Relaxed structures: Pm-3m CoGa(110) on Fm-3m TiC(100)

5 cells of CoGa(110) on 6 of TiC(100), with [1-1-2] along [01-3]; the film is strained by +2.3% and −3.5% in the plane and +1.1% along its normal. The learned potential PET-MAD placed the film on the substrate, for up to three pairs of terminations. DFT then relaxed up to 6 Å on each side of the interface, with the rest of the substrate held and the rest of the film rigid, and the same atoms of each slab alone.

The interface (36 C, 30 Co, 30 Ga and 36 Ti atoms), relaxed in r2SCAN+rVV10:
132
Lattice="3.0589 6.1178 0 -6.1178 6.1178 0 0 0 38.4" pbc="T T F"
C -0.001 0 7.604
C -3.06 3.059 7.604
C -0.001 3.059 7.604
C -3.06 6.118 7.604
C -0.001 6.118 7.604
C -3.06 9.177 7.604
Ti -1.531 1.53 7.704
Ti -4.59 4.589 7.704
Ti -1.531 4.589 7.704
Ti 1.528 4.589 7.704
Ti -4.59 7.648 7.704
Ti -1.531 7.648 7.704
Ti -0.001 0.002 9.793
Ti -3.06 3.061 9.793
Ti -0.001 3.061 9.793
C -1.531 4.588 9.777
C 1.528 4.588 9.777
Ti -3.06 6.12 9.793
Ti -0.001 6.12 9.793
C -4.59 7.647 9.777
C -1.531 7.647 9.777
C 1.528 7.647 9.777
Ti -3.06 9.178 9.793
C -1.531 10.706 9.777
Ti -1.53 1.532 11.938
C 0 3.058 11.93
Ti -4.589 4.591 11.938
Ti -1.53 4.591 11.938
Ti 1.528 4.591 11.938
C -3.059 6.117 11.93
C 0 6.117 11.93
C 3.058 6.117 11.93
Ti -4.589 7.649 11.938
Ti -1.53 7.649 11.938
C -3.059 9.176 11.93
C 0 9.176 11.93
Ti -0.001 0.001 14.083
C -1.533 1.532 14.099
Ti -3.06 3.059 14.088
Ti -0.008 3.059 14.076
C -4.587 4.588 14.099
C -1.534 4.59 14.111
C 1.529 4.591 14.107
Ti -3.061 6.114 14.081
Ti 0.001 6.123 14.081
C -4.59 7.647 14.107
C -1.527 7.647 14.111
Ti -3.053 9.178 14.076
C 0 3.065 16.229
Ti -4.58 4.594 16.247
Ti -1.535 4.6 16.216
Ti 1.525 4.586 16.195
Ti -1.526 7.636 16.216
Ti 1.519 7.642 16.247
Ti -4.586 7.65 16.195
C -3.061 9.171 16.229
C -0.001 0 16.253
C -3.06 3.059 16.279
C -3.054 6.122 16.278
C -0.007 6.114 16.278
Ti -3.06 3.059 18.349
Ti -0.019 3.057 18.253
Ti 3.058 6.118 18.297
Ti -3.043 9.178 18.253
C -1.491 1.554 18.445
Ti -3.069 6.134 18.37
Ti 0.008 6.102 18.37
C -1.57 10.682 18.445
C 1.539 4.54 18.573
C -1.546 4.605 18.552
C -1.515 7.631 18.551
C -4.6 7.696 18.574
Co 1.527 3.057 20.292
Co -1.09 1.738 20.375
Co -1.974 10.495 20.375
Ga -0.649 4.259 20.555
Ga 1.777 5.465 20.566
Ga -4.84 6.766 20.567
Ga -2.414 7.972 20.555
Co -2.682 5.456 20.75
Co -0.382 6.774 20.752
Ga -0.003 9.174 20.911
Ga 0.315 2.433 22.489
Ga -3.377 9.795 22.488
Ga -3.995 4.894 22.647
Co 0.617 4.878 22.613
Co 3.057 6.114 22.585
Co -3.679 7.348 22.614
Ga 0.932 7.333 22.647
Co -1.77 3.653 22.732
Ga -1.532 6.113 22.705
Co -1.293 8.574 22.733
Co -0.899 1.831 24.642
Ga 1.841 5.499 24.636
Ga -4.903 6.726 24.636
Co -4.59 9.171 24.602
Co -2.163 10.394 24.642
Ga -0.587 4.283 24.68
Co -2.763 5.497 24.68
Co -0.299 6.727 24.68
Ga -2.475 7.942 24.68
Ga -0.002 9.171 24.675
Ga 0.305 2.441 26.69
Co -1.837 3.665 26.668
Ga -3.978 4.888 26.69
Co 0.61 4.888 26.668
Ga -1.531 6.112 26.69
Co -3.672 7.335 26.668
Ga 0.916 7.335 26.69
Co -1.225 8.559 26.668
Ga -3.366 9.783 26.69
Co -3.06 12.229 26.668
Co -0.919 1.828 28.67
Ga -0.613 4.275 28.697
Co -2.754 5.498 28.67
Ga 1.835 5.499 28.697
Ga -4.895 6.723 28.697
Co -0.307 6.722 28.67
Ga -2.448 7.946 28.697
Co -4.59 9.169 28.67
Ga -0.001 9.17 28.697
Co -2.142 10.393 28.67
Co -1.835 3.661 30.608
Co 0.612 4.885 30.608
Co -3.67 7.332 30.608
Co -1.223 8.555 30.608
Co -3.059 12.226 30.608
Ga 0.306 2.438 30.886
Ga -3.976 4.886 30.886
Ga -1.529 6.109 30.886
Ga 0.918 7.333 30.886
Ga -3.365 9.78 30.886

The strained slab of Pm-3m CoGa(110) alone (30 Co and 30 Ga atoms), relaxed in r2SCAN+rVV10:
60
Lattice="3.0589 6.1178 0 -6.1178 6.1178 0 0 0 24" pbc="T T F"
Ga -0.615 4.267 6.752
Ga 1.832 5.492 6.752
Ga -4.897 6.715 6.752
Ga -2.45 7.938 6.751
Ga -0.003 9.162 6.751
Co -0.921 1.82 7.05
Co -2.756 5.491 7.05
Co -0.31 6.714 7.05
Co -4.591 9.161 7.05
Co -2.145 10.385 7.05
Ga 0.302 2.434 8.962
Co -1.84 3.657 8.983
Ga -3.981 4.881 8.962
Co 0.607 4.881 8.983
Ga -1.534 6.104 8.963
Co -3.675 7.328 8.983
Ga 0.913 7.328 8.962
Co -1.228 8.552 8.983
Ga -3.369 9.775 8.963
Co -3.063 12.222 8.983
Co -0.923 1.823 10.998
Ga -0.617 4.27 10.973
Co -2.758 5.494 10.998
Ga 1.831 5.493 10.973
Ga -4.899 6.717 10.973
Co -0.311 6.717 10.998
Ga -2.452 7.941 10.973
Co -4.593 9.164 10.998
Ga -0.005 9.164 10.973
Co -2.146 10.388 10.998
Ga 0.301 2.434 13.017
Co -1.84 3.658 12.996
Ga -3.981 4.881 13.017
Co 0.607 4.881 12.996
Ga -1.534 6.105 13.017
Co -3.676 7.328 12.996
Ga 0.913 7.329 13.017
Co -1.229 8.552 12.996
Ga -3.37 9.776 13.017
Co -3.064 12.223 12.996
Co -0.922 1.821 14.998
Ga -0.616 4.269 15.025
Co -2.758 5.492 14.998
Ga 1.831 5.492 15.025
Ga -4.899 6.716 15.025
Co -0.311 6.715 14.998
Ga -2.451 7.939 15.025
Co -4.593 9.162 14.998
Ga -0.004 9.163 15.025
Co -2.146 10.386 14.998
Co -1.839 3.654 16.935
Co 0.608 4.878 16.935
Co -3.674 7.325 16.935
Co -1.227 8.548 16.935
Co -3.062 12.219 16.935
Ga 0.303 2.432 17.213
Ga -3.98 4.879 17.213
Ga -1.533 6.102 17.213
Ga 0.914 7.326 17.213
Ga -3.368 9.773 17.213
